Relaxed crystal structures

SmSI (R-3m), relaxed in r2SCAN+rVV10:
{"group": "R-3m", "cell": {"a": 4.552, "c": 32.734}, "sites": [["Sm", "6c", 0, 0, 0.1119], ["S", "6c", 0, 0, 0.1982], ["I", "6c", 0, 0, 0.3842]]}

SmOBr (P4/nmm), relaxed in r2SCAN+rVV10:
{"group": "P4/nmm", "origin": 2, "cell": {"a": 3.94, "c": 7.909}, "sites": [["Sm", "2c", 0.25, 0.25, 0.1479], ["O", "2a", 0.75, 0.25, 0], ["Br", "2c", 0.25, 0.25, 0.653]]}

SmOBr (R-3m), relaxed in r2SCAN+rVV10:
{"group": "R-3m", "cell": {"a": 3.92, "c": 29.841}, "sites": [["Sm", "6c", 0, 0, 0.1178], ["O", "6c", 0, 0, 0.1957], ["Br", "6c", 0, 0, 0.3861]]}

SmSI (Pmmn), relaxed in r2SCAN+rVV10:
{"group": "Pmmn", "origin": 2, "cell": {"a": 4.283, "b": 5.428, "c": 9.229}, "sites": [["Sm", "2a", 0.25, 0.25, 0.1268], ["S", "2b", 0.25, 0.75, 0.0679], ["I", "2b", 0.25, 0.75, 0.6314]]}

SmOI (R-3m), relaxed in r2SCAN+rVV10:
{"group": "R-3m", "cell": {"a": 3.988, "c": 32.305}, "sites": [["Sm", "6c", 0, 0, 0.1221], ["O", "6c", 0, 0, 0.1937], ["I", "6c", 0, 0, 0.3873]]}

SmOAt (P4/nmm), relaxed in r2SCAN+rVV10:
{"group": "P4/nmm", "origin": 2, "cell": {"a": 4.042, "c": 9.51}, "sites": [["Sm", "2c", 0.25, 0.25, 0.1174], ["O", "2a", 0.75, 0.25, 0], ["At", "2c", 0.25, 0.25, 0.6727]]}

SmSBr (P21/c), relaxed in r2SCAN+rVV10:
{"group": "P2_1/c", "cell": {"a": 6.846, "b": 6.994, "c": 6.848, "beta": 99.19}, "sites": [["Sm", "4e", 0.319, 0.0369, 0.2102], ["S", "4e", 0.4429, 0.7605, 0.4924], ["Br", "4e", 0.0846, 0.3843, 0.2871]]}
